Relaxed structures from a DFT study of a free-standing (100) film of 6 cation layers cut from brookite (Pbca) TiO2; indexed on a 9.2 × 5.4 × 5.1 Å cell, with 1 HCl taken up on each face per 28 Å² cell

They can include metastable forms, forms that only their symmetry keeps from distorting, and reference structures, such as a clean host or a free molecule. Many lattices were held, and may come from another functional. Learned potentials proposed many of the starting structures, and made any amorphous part.

A film (2 Cl, 2 H, 24 O and 12 Ti atoms), relaxed in r2SCAN+rVV10:
40
Lattice="5.1229 0 0 0 5.4414 0 0 0 29.3" pbc="T T F"
Cl 2.581 4.737 7.013
H 2.461 2.874 7.533
O 0.238 0.956 7.903
O 2.771 2.079 8.033
Ti 1.733 0.549 8.767
Ti 4.356 1.956 9.09
O 3.482 0.733 10.005
O 0.946 1.85 10.091
O 4.202 3.542 10.128
O 1.602 4.597 10.104
Ti 0.682 3.282 11.208
Ti 3.214 4.81 11.3
O 2.359 3.319 12.184
O 4.895 4.843 12.187
O 2.353 0.591 12.536
O 4.907 2.128 12.555
Ti 0.684 0.537 13.473
Ti 3.264 2.149 13.478
O 4.149 0.801 14.565
O 1.588 1.902 14.569
O 3.478 3.522 14.735
O 0.916 4.623 14.732
Ti 1.82 3.257 15.828
Ti 4.363 4.87 15.822
O 2.72 4.848 16.746
O 0.151 3.312 16.764
O 0.145 0.598 17.117
O 2.731 2.122 17.114
Ti 4.413 2.089 18.001
Ti 1.821 0.561 18.093
O 3.425 0.821 19.173
O 0.902 1.875 19.196
O 1.558 4.57 19.209
O 4.145 3.453 19.296
Ti 3.27 4.676 20.21
Ti 0.77 3.27 20.534
O 4.856 4.8 21.267
O 2.265 3.677 21.398
H 0.043 0.153 21.767
Cl 5.044 2.016 22.287

A film (2 Cl, 2 H, 24 O and 12 Ti atoms), relaxed in r2SCAN+rVV10:
40
Lattice="5.1229 0 0 0 5.4414 0 0 0 29.3" pbc="T T F"
H 2.45 2.119 7.018
Cl 4.966 3.513 7.111
O 2.795 1.663 7.793
O 0.297 0.73 7.968
Ti 4.463 2.056 8.783
Ti 1.715 0.619 9.044
O 3.514 0.792 9.965
O 0.947 1.902 10.03
O 1.658 4.538 10.108
O 4.212 3.498 10.156
Ti 3.301 4.832 11.164
Ti 0.669 3.293 11.325
O 2.379 3.3 12.189
O 4.958 4.822 12.169
O 2.389 0.568 12.521
O 4.952 2.087 12.545
Ti 3.265 2.126 13.438
Ti 0.756 0.507 13.495
O 4.191 0.76 14.553
O 1.633 1.862 14.565
O 3.519 3.476 14.728
O 0.96 4.577 14.726
Ti 4.399 4.835 15.786
Ti 1.874 3.222 15.85
O 2.758 4.797 16.739
O 0.199 3.261 16.757
O 0.188 0.546 17.109
O 2.775 2.07 17.107
Ti 4.464 2.038 17.987
Ti 1.862 0.508 18.091
O 3.467 0.767 19.165
O 0.944 1.822 19.189
O 1.599 4.516 19.202
O 4.188 3.4 19.288
Ti 3.315 4.623 20.2
Ti 0.813 3.218 20.529
O 4.899 4.746 21.261
O 2.309 3.624 21.388
H 0.085 0.1 21.76
Cl 5.089 1.962 22.282

A film (2 Cl, 2 H, 24 O and 12 Ti atoms), relaxed in r2SCAN+rVV10:
40
Lattice="5.1229 0 0 0 5.4414 0 0 0 29.2" pbc="T T F"
H 2.434 2.182 6.978
Cl 4.956 3.571 7.069
O 2.779 1.727 7.754
O 0.281 0.789 7.927
Ti 4.448 2.117 8.741
Ti 1.699 0.679 9.003
O 3.499 0.851 9.924
O 0.932 1.962 9.989
O 4.197 3.557 10.115
O 1.642 4.598 10.069
Ti 3.285 4.893 11.122
Ti 0.651 3.351 11.285
O 2.363 3.358 12.147
O 4.942 4.88 12.13
O 2.376 0.624 12.48
O 4.935 2.144 12.504
Ti 3.246 2.182 13.389
Ti 0.743 0.56 13.462
O 4.176 0.818 14.517
O 1.62 1.919 14.518
O 3.504 3.534 14.686
O 0.947 4.635 14.688
Ti 4.38 4.893 15.743
Ti 1.877 3.271 15.816
O 0.188 3.309 16.701
O 2.747 4.829 16.725
O 0.181 0.573 17.075
O 2.76 2.095 17.057
Ti 4.472 2.101 17.919
Ti 1.838 0.56 18.083
O 3.481 0.854 19.136
O 0.926 1.896 19.09
O 4.191 3.491 19.215
O 1.623 4.602 19.281
Ti 3.424 4.773 20.201
Ti 0.675 3.335 20.463
O 4.842 4.663 21.277
O 2.345 3.721 21.45
Cl 0.16 1.882 22.135
H 2.694 3.264 22.222
